Relaxed structures: I41/a CaMoO4(112) on R-3m YOF(0001)

1 cell of CaMoO4(112) on 4 of YOF(0001), with [11-1] along [10-10]; the film is strained by +2.8% and −2.8% in the plane and +0.4% along its normal. The learned potential PET-MAD placed the film on the substrate, for up to three pairs of terminations. DFT then relaxed up to 6 Å on each side of the interface, with the rest of the substrate held and the rest of the film rigid, and the same atoms of each slab alone.

The interface (12 Ca, 24 F, 12 Mo, 72 O and 24 Y atoms), relaxed in r2SCAN+rVV10:
144
Lattice="0 6.5576 0 -7.5721 0 0 0 0 50.4" pbc="T T F"
F -5.676 1.097 6.653
F -1.891 1.097 6.653
F -7.569 4.375 6.653
F -3.784 4.375 6.653
Y -3.786 2.186 7.716
Y 0 2.186 7.716
Y -5.679 5.464 7.716
Y -1.893 5.464 7.716
O -7.571 0 8.287
O -3.784 0 8.287
O -5.678 3.279 8.287
O -1.891 3.279 8.287
O -3.786 2.186 9.972
O 0.001 2.186 9.972
O -5.678 5.465 9.972
O -1.893 5.465 9.972
Y -3.787 0.001 10.534
Y -0.001 0.001 10.534
Y -5.68 3.279 10.534
Y -1.894 3.279 10.534
F -5.679 1.093 11.594
F -1.893 1.093 11.594
F -3.786 4.372 11.594
F 0 4.372 11.594
F -3.786 0 12.95
F 0 0 12.95
F -5.679 3.279 12.95
F -1.893 3.279 12.95
Y -5.679 1.093 13.997
Y -1.893 1.093 13.997
Y -3.786 4.372 13.997
Y 0 4.372 13.997
O -3.786 2.186 14.552
O 0 2.186 14.552
O -5.679 5.465 14.552
O -1.893 5.465 14.552
O -5.679 1.093 16.269
O -1.893 1.093 16.269
O -3.786 4.372 16.269
O 0 4.372 16.269
Y -3.786 2.186 16.825
Y 0 2.186 16.825
Y -5.679 5.465 16.825
Y -1.893 5.465 16.825
F -3.786 0 17.871
F 0 0 17.871
F -5.679 3.279 17.871
F -1.893 3.279 17.871
F -3.785 2.169 19.229
F -0.005 2.171 19.239
F -5.692 5.49 19.245
F -1.877 5.474 19.241
Y -5.671 3.29 20.293
Y -1.894 3.283 20.27
Y -7.563 6.553 20.291
Y -3.808 6.553 20.295
O -3.784 4.37 20.793
O -5.674 1.134 20.879
O -1.913 1.084 20.864
O -7.564 4.348 20.851
O -1.905 3.308 22.535
O -7.551 6.519 22.511
O -5.645 3.35 22.623
O -3.84 6.508 22.59
Y -1.89 1.068 23.081
Y -3.734 4.351 23.124
Y -0.015 4.373 23.13
Y -5.688 1.141 23.158
F -0.073 2.149 23.904
F -3.636 2.047 24.215
F -1.809 5.539 24.248
F -6.064 5.758 24.523
O -4.142 4.451 25.327
O -5.88 1.732 25.618
O -0.112 3.877 25.803
O -1.394 1.308 26.002
Mo -7.432 2.206 26.349
Ca -3.759 2.391 26.532
Mo -5.282 5.415 26.472
Ca -1.645 5.596 26.56
O -4.042 0.033 26.917
O -6.873 6.131 26.995
O -5.178 4.048 27.567
O -2.124 3.618 27.825
O -7.163 2.202 28.101
O -2.154 6.285 28.831
O -3.963 1.953 28.995
O -5.155 5.996 29.47
Mo -3.641 0.343 29.641
Ca -7.412 0.362 29.58
Mo -1.79 3.673 29.576
Ca -5.586 3.642 29.72
O -0.281 4.598 29.805
O -1.414 2.09 30.275
O -3.227 4.287 30.437
O -5.907 1.696 30.969
O -3.345 0.412 31.395
O -6.001 4.379 31.915
O -0.207 0.011 32.045
O -1.368 4.014 32.482
Mo -5.574 1.737 32.721
Ca -1.792 1.708 32.725
Mo -7.46 4.971 32.742
Ca -3.671 4.998 32.737
O -4.092 2.69 32.986
O -5.254 0.138 33.413
O -7.034 2.323 33.554
O -2.12 6.299 34.067
O -7.131 5.015 34.494
O -2.215 2.424 35.014
O -3.993 4.614 35.143
O -5.154 2.059 35.581
Ca -7.457 3.043 35.835
Mo -3.674 3.017 35.84
Ca -5.578 6.311 35.824
Mo -1.788 6.34 35.819
O -0.306 0.735 36.084
O -1.468 4.741 36.512
O -3.247 0.369 36.652
O -5.907 4.344 37.166
O -3.345 3.06 37.592
O -6.012 0.444 38.127
O -0.221 2.666 38.241
O -1.382 0.129 38.717
Mo -7.466 1.076 38.946
Mo -5.615 4.426 38.91
Ca -1.848 4.357 38.939
Ca -3.664 1.11 38.975
O -4.133 5.359 39.195
O -5.245 2.835 39.599
O -7.115 4.977 39.704
O -2.095 2.411 40.282
O -7.084 1.113 40.687
O -2.275 5.051 41.261
O -4.181 0.737 41.353
Ca -5.555 2.549 41.904
O -5.365 4.808 41.868
Ca -0.112 5.637 41.858
Mo -1.812 2.476 42.058
Mo -3.789 5.695 42.059
O -0.305 3.398 42.452
O -1.444 0.866 42.638
O -3.309 3.026 42.816
O -3.596 5.924 43.721

The strained slab of I41/a CaMoO4(112) alone (12 Ca, 12 Mo and 48 O atoms), relaxed in r2SCAN+rVV10:
72
Lattice="0 6.5576 0 -7.5721 0 0 0 0 32" pbc="T T F"
O -5.662 5.413 6.575
O -5.959 1.734 7.479
O -0.228 3.911 7.649
O -1.372 1.373 7.848
Mo -7.443 2.304 8.24
Mo -5.47 5.629 8.24
Ca -3.702 2.217 8.376
Ca -1.571 5.688 8.416
O -3.893 6.518 8.434
O -5.071 4.024 8.936
O -6.984 6.257 9.048
O -2.161 3.648 9.597
O -7.156 2.361 10.015
O -2.131 6.336 10.579
O -4.001 1.929 10.684
O -5.115 5.961 11.083
Ca -7.403 0.405 11.346
Ca -5.585 3.655 11.309
Mo -1.782 3.687 11.339
Mo -3.632 0.335 11.37
O -0.294 4.631 11.58
O -1.466 2.093 12.04
O -3.234 4.322 12.161
O -5.907 1.704 12.689
O -3.345 0.42 13.116
O -6.001 4.387 13.636
O -0.207 0.019 13.765
O -1.368 4.022 14.203
Mo -5.574 1.745 14.441
Ca -1.792 1.717 14.446
Mo -7.461 4.98 14.462
Ca -3.671 5.007 14.457
O -4.092 2.698 14.706
O -5.254 0.147 15.134
O -7.034 2.332 15.274
O -2.121 6.307 15.788
O -7.131 5.023 16.214
O -2.215 2.432 16.734
O -3.993 4.622 16.864
O -5.154 2.068 17.301
Ca -5.578 6.319 17.544
Mo -1.788 6.348 17.54
Mo -3.675 3.025 17.561
Ca -7.457 3.052 17.556
O -0.306 0.743 17.805
O -1.468 4.75 18.232
O -3.248 0.377 18.373
O -5.907 4.353 18.886
O -3.345 3.068 19.313
O -6.012 0.452 19.848
O -0.221 2.674 19.962
O -1.382 0.138 20.438
Mo -5.615 4.434 20.63
Mo -7.466 1.084 20.666
Ca -3.664 1.119 20.696
Ca -1.848 4.365 20.659
O -4.133 5.367 20.916
O -5.245 2.843 21.32
O -7.115 4.985 21.425
O -2.095 2.42 22.003
O -7.084 1.122 22.408
O -2.275 5.059 22.982
O -4.182 0.745 23.074
Ca -5.555 2.557 23.624
O -5.365 4.816 23.589
Ca -0.112 5.645 23.578
Mo -1.812 2.485 23.779
Mo -3.789 5.703 23.78
O -0.305 3.407 24.172
O -1.444 0.875 24.359
O -3.309 3.034 24.537
O -3.596 5.933 25.442
